Relaxed point defects in Be4Se3S (P-43m)

Each is one defect in a periodic cell, named by the atoms that it adds and removes. Nearby atoms may have rearranged, and its site needn't be the most stable one. Unless it was free, the lattice is the bulk crystal's, which may come from another functional.

As in place of one Se atom (AsBe32S8Se23, charge +1, atomic moments summing to 1.3 μB), loosely relaxed in r2SCAN:
64
Lattice="10.1776 0 0 0 10.1776 0 0 0 10.1776" pbc="T T T"
Se 7.659 2.523 0.009
S 5.081 5.086 0.001
Se 7.629 7.633 0.002
Be 1.234 1.178 1.176
Be 6.314 1.239 1.237
Be 3.844 3.834 1.227
Be 8.9 3.941 1.192
Be 1.236 6.336 1.229
Be 6.318 6.326 1.227
Be 3.858 8.935 1.223
Be 8.961 8.926 1.219
Se 7.66 0.012 2.521
As 0.05 2.492 2.487
Se 5.077 2.544 2.543
Se 2.519 5.073 2.536
Se 0.003 7.632 2.544
Se 5.091 7.634 2.537
Se 2.55 10.165 2.534
Se 7.633 5.099 2.553
Be 3.845 1.229 3.833
Be 6.32 3.842 3.841
Be 8.939 6.343 3.849
Be 1.244 8.935 3.836
Be 8.901 1.194 3.941
Be 1.189 3.919 3.921
Be 3.853 6.32 3.863
Be 6.317 8.943 3.868
S 5.082 0.002 5.085
Se 2.52 2.536 5.074
Se 7.633 2.556 5.098
S 5.09 5.085 5.084
S 10.157 5.121 5.12
Se 2.544 7.628 5.079
Se 7.627 7.64 5.088
S 0.015 10.169 5.096
Be 1.237 1.23 6.335
Be 6.318 1.229 6.324
Be 3.853 3.865 6.319
Be 8.939 3.851 6.342
Be 1.242 6.338 6.336
Be 6.319 6.328 6.326
Be 3.848 8.934 6.321
Be 8.923 8.933 6.333
Se 7.629 0.003 7.631
Se 0.003 2.545 7.631
Se 5.09 2.538 7.632
Se 2.544 5.081 7.628
Se 7.626 5.089 7.639
Se 5.087 7.631 7.63
Se 10.175 7.631 7.63
Se 2.551 10.175 7.627
Be 3.858 1.225 8.934
Be 8.96 1.22 8.924
Be 1.243 3.837 8.933
Be 6.316 3.869 8.941
Be 3.848 6.323 8.932
Be 8.923 6.335 8.931
Be 1.248 8.921 8.919
Be 6.322 8.937 8.935
S 0.002 10.139 10.137
Se 2.549 2.535 10.164
S 0.013 5.097 10.167
Se 2.55 7.628 10.174
S 5.097 10.176 10.175

As in place of one Se atom (AsBe64S16Se47, charge -1), relaxed in r2SCAN:
128
Lattice="10.1776 10.1776 0 10.1776 0 -10.1776 0 10.1776 -10.1776" pbc="T T T"
Be 11.375 11.457 -19.079
Be 14.013 14.032 -19.12
Be 16.501 16.508 -19.123
Be 19.115 19.137 -19.121
Se 10.177 7.64 -17.808
As 10.176 12.722 -17.805
Se 15.265 12.722 -17.809
Se 12.732 15.274 -17.805
Se 17.81 15.269 -17.81
Se 17.801 20.348 -17.804
Be 11.416 8.961 -16.504
Be 14.013 11.415 -16.503
Be 8.976 11.451 -16.543
Be 11.379 13.991 -16.544
Be 16.501 14.027 -16.508
Be 14.026 16.499 -16.514
Be 19.121 16.509 -16.507
Be 16.504 19.124 -16.516
Se 12.722 7.634 -15.265
S 10.172 10.164 -15.252
S 15.266 10.178 -15.264
Se 12.733 12.727 -15.257
Se 17.81 12.721 -15.263
S 10.181 15.276 -15.256
S 15.273 15.267 -15.264
Se 17.811 17.81 -15.268
Be 11.415 11.414 -14.051
Be 8.938 14.031 -14.05
Be 11.418 6.329 -14.029
Be 8.949 8.943 -14.032
Be 14.028 8.941 -14.031
Be 6.328 11.429 -14.037
Be 16.5 11.412 -14.027
Be 14.027 14.02 -14.034
Be 19.121 14.027 -14.025
Be 11.402 16.5 -14.034
Be 16.507 16.504 -14.03
Be 14.024 19.12 -14.031
Se 10.178 2.544 -12.714
Se 7.634 5.085 -12.72
Se 12.722 5.09 -12.72
Se 5.088 7.634 -12.718
Se 10.182 7.633 -12.719
Se 7.633 10.182 -12.719
Se 12.722 10.178 -12.723
Se 17.809 10.177 -12.72
Se 10.177 12.722 -12.727
Se 15.266 12.721 -12.719
Se 12.72 15.264 -12.718
Be 11.417 3.854 -11.398
Be 8.951 6.322 -11.412
Be 14.029 6.326 -11.416
Be 6.33 8.942 -11.414
Be 11.419 8.94 -11.418
Be 16.502 8.94 -11.417
Be 3.848 11.427 -11.409
Be 8.943 11.418 -11.421
Be 14.03 11.411 -11.42
Be 19.114 11.414 -11.397
Be 6.323 14.034 -11.42
Be 11.41 14.026 -11.421
Be 16.505 14.018 -11.409
Be 8.936 16.506 -11.418
Be 14.025 16.502 -11.413
Be 11.401 19.123 -11.411
S 10.177 5.1 -10.187
Se 2.543 7.634 -10.175
Se 7.635 7.633 -10.172
Se 12.723 7.633 -10.178
S 5.094 10.178 -10.175
S 10.179 10.178 -10.175
S 15.264 10.176 -10.177
Se 2.553 12.719 -10.181
Se 7.633 12.724 -10.179
Se 12.722 12.72 -10.178
Se 17.801 12.725 -10.182
S 10.175 15.267 -10.175
S 15.26 15.265 -10.173
Be 8.979 3.812 -8.904
Be 6.329 6.319 -8.928
Be 11.417 6.308 -8.943
Be 3.848 8.947 -8.929
Be 8.943 8.936 -8.938
Be 14.03 8.937 -8.946
Be 6.324 11.418 -8.938
Be 11.416 11.415 -8.942
Be 16.518 11.413 -8.943
Be 8.937 14.03 -8.942
Be 14.029 14.026 -8.938
Be 11.411 16.511 -8.939
Se 5.09 2.544 -7.632
Se 2.544 5.092 -7.63
Se 7.626 5.091 -7.634
Se 5.089 7.633 -7.631
Se 10.177 7.627 -7.632
Se 15.266 7.633 -7.632
Se 2.553 10.172 -7.636
Se 7.632 10.175 -7.629
Se 12.722 10.176 -7.633
Se 10.177 12.722 -7.631
Be 6.34 3.853 -6.325
Be 3.853 6.33 -6.323
Be 8.938 6.306 -6.326
Be 6.322 8.937 -6.323
Be 11.41 8.936 -6.331
Be 8.937 11.415 -6.326
Be 14.03 11.418 -6.33
Be 11.417 14.03 -6.327
Se 2.544 2.546 -5.085
Se 7.625 2.541 -5.083
S 0.001 5.089 -5.088
S 5.086 5.09 -5.086
Se 7.633 7.633 -5.087
Se 12.719 7.634 -5.09
S 10.176 10.178 -5.087
S 15.26 10.179 -5.087
Be 6.325 6.327 -3.853
Be 8.935 8.939 -3.85
Be 3.853 3.856 -3.849
Be 11.411 11.418 -3.846
Se 2.543 0.002 -2.541
Se 5.089 2.545 -2.542
Se 7.633 5.09 -2.544
Se 5.088 7.633 -2.544
Se 10.175 7.633 -2.543
S 5.09 5.09 0.001
Se 7.632 7.634 0
S 10.179 10.169 -0.008

As in place of one Se atom (AsBe64S16Se47, atomic moments summing to 0.6 μB), relaxed in r2SCAN:
128
Lattice="10.1776 10.1776 0 10.1776 0 -10.1776 0 10.1776 -10.1776" pbc="T T T"
Se 17.807 17.809 -20.35
S 15.257 15.261 -20.347
Be 11.379 11.375 -19.148
Be 14.01 14.012 -19.126
Be 16.502 16.498 -19.12
Be 19.129 19.113 -19.126
Se 7.681 10.206 -17.81
Se 15.252 12.718 -17.811
Be 11.429 8.935 -16.508
Be 14.011 11.406 -16.517
Be 16.494 14.022 -16.51
Be 14.016 16.495 -16.497
Be 19.12 16.5 -16.51
Be 16.52 19.128 -16.498
Be 9.017 11.414 -16.423
Be 11.35 14.058 -16.428
Se 7.639 7.631 -15.268
S 15.26 10.18 -15.268
Se 7.646 12.722 -15.256
Se 12.694 12.716 -15.273
S 15.256 15.259 -15.269
S 10.202 10.149 -15.229
Be 11.417 6.321 -14.034
Be 8.945 8.93 -14.018
Be 14.029 8.941 -14.03
Be 6.329 11.416 -14.028
Be 11.419 11.408 -14.01
Be 16.498 11.416 -14.033
Be 8.925 14.029 -14.009
Be 14.019 14.025 -14.031
Be 19.117 14.024 -14.032
Be 11.41 16.512 -14.017
Be 16.5 16.502 -14.037
Be 14.032 19.116 -14.035
Se 10.187 7.633 -12.722
Se 15.266 7.634 -12.717
Se 7.633 10.173 -12.72
Se 12.73 10.174 -12.709
Se 5.091 12.719 -12.722
Se 10.175 12.719 -12.713
Se 15.264 12.722 -12.722
Se 12.721 15.262 -12.722
Se 17.808 15.266 -12.729
Se 15.264 17.803 -12.726
Be 11.421 3.851 -11.418
Be 8.937 6.34 -11.432
Be 14.029 6.326 -11.414
Be 6.321 8.939 -11.417
Be 11.414 8.943 -11.411
Be 16.504 8.943 -11.414
Be 3.85 11.409 -11.421
Be 8.936 11.413 -11.412
Be 14.035 11.416 -11.41
Be 19.118 11.413 -11.42
Be 6.318 14.027 -11.412
Be 11.414 14.026 -11.414
Be 16.511 14.03 -11.416
Be 8.938 16.502 -11.409
Be 14.03 16.499 -11.414
Be 11.414 19.103 -11.431
Se 7.652 2.552 -10.175
S 10.184 5.124 -10.211
Se 7.63 7.634 -10.18
Se 12.725 7.635 -10.174
S 5.087 10.173 -10.178
S 10.176 10.179 -10.172
S 15.276 10.181 -10.167
Se 2.543 12.706 -10.189
Se 7.628 12.719 -10.174
Se 12.727 12.722 -10.174
S 10.178 15.261 -10.174
S 15.27 15.262 -10.179
Se 12.722 17.803 -10.181
Be 8.99 3.905 -8.961
Be 11.403 6.335 -8.951
Be 6.325 6.328 -8.939
Be 3.85 8.934 -8.939
Be 8.933 8.943 -8.943
Be 14.029 8.946 -8.942
Be 6.317 11.414 -8.942
Be 11.416 11.418 -8.941
Be 16.523 11.428 -8.941
Be 8.937 14.026 -8.941
Be 14.036 14.027 -8.939
Be 11.418 16.499 -8.941
As 10.164 2.519 -7.712
Se 5.104 2.547 -7.629
Se 2.551 5.085 -7.631
Se 7.636 5.099 -7.643
Se 12.674 5.059 -7.635
Se 0.007 7.628 -7.631
Se 5.089 7.631 -7.634
Se 10.171 7.637 -7.634
Se 15.267 7.632 -7.635
Se 2.545 10.164 -7.644
Se 7.628 10.179 -7.633
Se 12.725 10.18 -7.63
Se 10.177 12.72 -7.632
Se 7.629 15.259 -7.631
Be 6.345 3.856 -6.332
Be 3.858 6.324 -6.327
Be 8.923 6.335 -6.333
Be 6.319 8.942 -6.33
Be 11.412 8.941 -6.333
Be 8.937 11.415 -6.329
Be 14.036 11.42 -6.331
Be 11.418 14.027 -6.33
S 5.095 0.001 -5.092
Se 2.551 2.544 -5.09
S 5.098 5.086 -5.088
S 10.15 5.112 -5.06
Se 2.553 7.626 -5.084
Se 7.627 7.639 -5.087
Se 12.718 7.628 -5.091
S 10.179 10.178 -5.092
Se 7.629 12.72 -5.092
S 10.177 15.261 -5.09
Be 3.857 3.853 -3.855
Be 6.325 6.329 -3.851
Be 8.937 8.945 -3.856
Be 11.417 11.416 -3.857
Se 12.723 10.17 -2.553
Se 0.006 2.543 -2.545
Se 2.551 5.089 -2.546
Se 7.625 5.092 -2.531
Se 10.169 7.629 -2.546
Se 7.628 10.177 -2.547
S 10.173 10.144 -0.036
